Relaxed structures from a DFT study of these cases:
- Cu in place of one Ni atom in the top plane of the ferromagnetic Ni(100) surface
- Cu in place of one Ni atom 1.7 Å below the ferromagnetic Ni(100) surface
- Cu in place of one Ni atom 3.4 Å below the ferromagnetic Ni(100) surface
- Cu in place of one Ni atom 5.2 Å below the ferromagnetic Ni(100) surface

They can include metastable forms, forms that only their symmetry keeps from distorting, and reference structures, such as a clean host or a free molecule. Many lattices were held, and may come from another functional. Learned potentials proposed many of the starting structures, and made any amorphous part.

A slab (1 Cu and 62 Ni atoms, net moment 37.8 μB), relaxed in rev-vdW-DF2 with the first 18 atoms held:
63
Lattice="7.4071 0 0 0 7.4071 0 0 0 24" pbc="T T F"
Ni 0 0 5.5
Ni 2.469 0 5.5
Ni 4.938 0 5.5
Ni 0 2.469 5.5
Ni 2.469 2.469 5.5
Ni 4.938 2.469 5.5
Ni 0 4.938 5.5
Ni 2.469 4.938 5.5
Ni 4.938 4.938 5.5
Ni 1.234 1.234 7.246
Ni 3.704 1.234 7.246
Ni 6.173 1.234 7.246
Ni 1.234 3.704 7.246
Ni 3.704 3.704 7.246
Ni 6.173 3.704 7.246
Ni 1.234 6.173 7.246
Ni 3.704 6.173 7.246
Ni 6.173 6.173 7.246
Ni 0 0 8.999
Ni 2.469 0 8.998
Ni 4.938 0 8.998
Ni 0 2.469 8.999
Ni 2.468 2.469 8.999
Ni 4.938 2.469 8.998
Ni 0 4.938 8.999
Ni 2.468 4.938 8.999
Ni 4.938 4.938 8.998
Ni 1.235 1.234 10.748
Ni 3.704 1.234 10.747
Ni 6.172 1.234 10.748
Ni 3.705 3.703 10.747
Ni 6.171 3.703 10.747
Ni 1.235 6.173 10.748
Ni 3.704 6.173 10.747
Ni 6.172 6.173 10.748
Ni 1.234 3.703 10.754
Ni 2.47 0 12.498
Ni 4.938 0 12.5
Ni 7.405 0 12.498
Ni 2.471 2.467 12.494
Ni 4.938 2.467 12.497
Ni 7.405 2.467 12.495
Ni 2.471 4.94 12.494
Ni 4.938 4.94 12.497
Ni 7.405 4.94 12.495
Ni 1.235 1.236 14.248
Ni 1.235 3.703 14.249
Ni 3.702 3.703 14.248
Ni 6.174 3.704 14.248
Ni 1.235 6.171 14.248
Ni 3.706 1.232 14.259
Ni 6.169 1.232 14.26
Ni 3.706 6.175 14.259
Ni 6.169 6.175 14.259
Ni 0.021 0 15.943
Ni 2.447 0 15.943
Ni 0 2.469 15.939
Ni 2.47 2.469 15.939
Ni 4.938 2.491 15.943
Ni 0 4.938 15.939
Ni 2.47 4.938 15.939
Ni 4.938 4.916 15.943
Cu 4.936 0 16.063

A slab (1 Cu and 62 Ni atoms, net moment 37.8 μB), relaxed in rev-vdW-DF2 with the first 18 atoms held:
63
Lattice="7.4071 0 0 0 7.4071 0 0 0 24" pbc="T T F"
Ni 0 0 5.5
Ni 2.469 0 5.5
Ni 4.938 0 5.5
Ni 0 2.469 5.5
Ni 2.469 2.469 5.5
Ni 4.938 2.469 5.5
Ni 0 4.938 5.5
Ni 2.469 4.938 5.5
Ni 4.938 4.938 5.5
Ni 1.234 1.234 7.246
Ni 3.704 1.234 7.246
Ni 6.173 1.234 7.246
Ni 1.234 3.704 7.246
Ni 3.704 3.704 7.246
Ni 6.173 3.704 7.246
Ni 1.234 6.173 7.246
Ni 3.704 6.173 7.246
Ni 6.173 6.173 7.246
Ni 0 0 9.003
Ni 2.469 0 9
Ni 4.939 0 9.003
Ni 0 2.469 9
Ni 2.469 2.469 9.004
Ni 4.938 2.469 9
Ni 0 4.939 9.003
Ni 2.469 4.938 9
Ni 4.939 4.939 9.003
Ni 1.236 1.236 10.755
Ni 3.703 1.236 10.755
Ni 6.172 1.237 10.756
Ni 1.236 3.703 10.755
Ni 3.702 3.702 10.755
Ni 6.172 3.702 10.756
Ni 1.237 6.172 10.756
Ni 3.702 6.172 10.756
Ni 6.172 6.172 10.761
Ni 0.008 0.008 12.502
Ni 2.469 -0.001 12.512
Ni 4.931 0.008 12.502
Ni 2.469 2.469 12.515
Ni 4.939 2.469 12.512
Ni 7.406 2.469 12.512
Ni 0.008 4.931 12.502
Ni 2.469 4.939 12.512
Ni 4.931 4.931 12.502
Ni 1.232 1.232 14.277
Ni 3.707 1.232 14.277
Ni 6.173 1.241 14.283
Ni 1.232 3.707 14.277
Ni 3.707 3.707 14.277
Ni 6.173 3.699 14.283
Ni 1.24 6.173 14.283
Ni 3.699 6.173 14.283
Cu 6.173 6.174 14.26
Ni 0.005 0.005 15.988
Ni 2.469 0.001 15.975
Ni 4.933 0.005 15.987
Ni 0 2.47 15.975
Ni 2.469 2.469 15.963
Ni 4.938 2.47 15.975
Ni 0.005 4.934 15.987
Ni 2.469 4.938 15.975
Ni 4.933 4.934 15.987

A slab (1 Cu and 62 Ni atoms, net moment 37.8 μB), relaxed in rev-vdW-DF2 with the first 18 atoms held:
63
Lattice="7.4071 0 0 0 7.4071 0 0 0 24" pbc="T T F"
Ni 0 0 5.5
Ni 2.469 0 5.5
Ni 4.938 0 5.5
Ni 0 2.469 5.5
Ni 2.469 2.469 5.5
Ni 4.938 2.469 5.5
Ni 0 4.938 5.5
Ni 2.469 4.938 5.5
Ni 4.938 4.938 5.5
Ni 1.234 1.234 7.246
Ni 3.704 1.234 7.246
Ni 6.173 1.234 7.246
Ni 1.234 3.704 7.246
Ni 3.704 3.704 7.246
Ni 6.173 3.704 7.246
Ni 1.234 6.173 7.246
Ni 3.704 6.173 7.246
Ni 6.173 6.173 7.246
Ni 0 0 9.006
Ni 2.47 0 9.002
Ni 4.937 0 9.002
Ni 0 2.47 9.002
Ni 2.47 2.47 9
Ni 4.937 2.47 9
Ni 0 4.937 9.002
Ni 2.47 4.937 9
Ni 4.937 4.937 9
Ni 1.241 1.241 10.75
Ni 6.167 1.241 10.75
Ni 1.241 6.167 10.75
Ni 6.167 6.167 10.75
Ni 3.704 1.235 10.757
Ni 1.235 3.704 10.757
Ni 3.704 3.704 10.759
Ni 6.172 3.704 10.757
Ni 3.704 6.172 10.757
Cu 0 0 12.517
Ni 2.48 0 12.513
Ni 4.927 0 12.513
Ni 0 2.48 12.513
Ni 2.467 2.467 12.514
Ni 4.941 2.467 12.514
Ni 0 4.927 12.513
Ni 2.467 4.941 12.514
Ni 4.941 4.941 12.514
Ni 1.241 1.242 14.291
Ni 3.704 1.235 14.281
Ni 6.166 1.242 14.291
Ni 1.235 3.704 14.281
Ni 3.704 3.704 14.275
Ni 6.173 3.704 14.281
Ni 1.241 6.167 14.291
Ni 3.704 6.173 14.281
Ni 6.166 6.166 14.291
Ni 0 0.001 15.97
Ni 2.472 0.001 15.977
Ni 4.935 0.001 15.977
Ni 0 2.473 15.977
Ni 2.473 2.473 15.977
Ni 4.934 2.473 15.977
Ni 0 4.935 15.977
Ni 2.473 4.935 15.977
Ni 4.934 4.935 15.977

A slab (1 Cu and 62 Ni atoms, net moment 37.7 μB), relaxed in rev-vdW-DF2 with the first 18 atoms held:
63
Lattice="7.4071 0 0 0 7.4071 0 0 0 24" pbc="T T F"
Ni 0 0 5.5
Ni 2.469 0 5.5
Ni 4.938 0 5.5
Ni 0 2.469 5.5
Ni 2.469 2.469 5.5
Ni 4.938 2.469 5.5
Ni 0 4.938 5.5
Ni 2.469 4.938 5.5
Ni 4.938 4.938 5.5
Ni 1.234 1.234 7.246
Ni 3.704 1.234 7.246
Ni 6.173 1.234 7.246
Ni 1.234 3.704 7.246
Ni 3.704 3.704 7.246
Ni 6.173 3.704 7.246
Ni 1.234 6.173 7.246
Ni 3.704 6.173 7.246
Ni 6.173 6.173 7.246
Ni 2.475 0.006 8.995
Ni 4.938 0 9.003
Ni 7.401 0.006 8.995
Ni 0 2.469 9.003
Ni 2.469 2.469 9.002
Ni 4.938 2.469 9.005
Ni 2.474 4.933 8.995
Ni 4.938 4.938 9.002
Ni 7.401 4.933 8.995
Ni 1.235 1.244 10.76
Ni 3.701 1.233 10.759
Ni 6.174 1.233 10.759
Ni 1.235 3.695 10.76
Ni 3.701 3.706 10.759
Ni 6.175 3.706 10.759
Cu 1.234 6.173 10.761
Ni 3.713 6.173 10.76
Ni 6.163 6.172 10.76
Ni 2.476 0.007 12.524
Ni 4.938 0.002 12.516
Ni 7.4 0.007 12.524
Ni 2.47 2.469 12.516
Ni 4.938 2.469 12.514
Ni 7.406 2.469 12.516
Ni 2.476 4.932 12.524
Ni 4.938 4.937 12.516
Ni 7.4 4.932 12.524
Ni 1.235 1.237 14.281
Ni 3.705 1.236 14.284
Ni 6.171 1.236 14.284
Ni 1.235 3.702 14.28
Ni 3.705 3.703 14.284
Ni 6.171 3.703 14.284
Ni 1.235 6.173 14.275
Ni 3.705 6.173 14.28
Ni 6.171 6.173 14.281
Ni 0.001 -0.001 15.972
Ni 2.468 -0.001 15.972
Ni 0.001 2.469 15.977
Ni 2.467 2.469 15.976
Ni 4.938 2.469 15.972
Ni 0.001 4.939 15.972
Ni 2.468 4.939 15.971
Ni 4.938 4.94 15.976
Ni 4.938 7.406 15.977
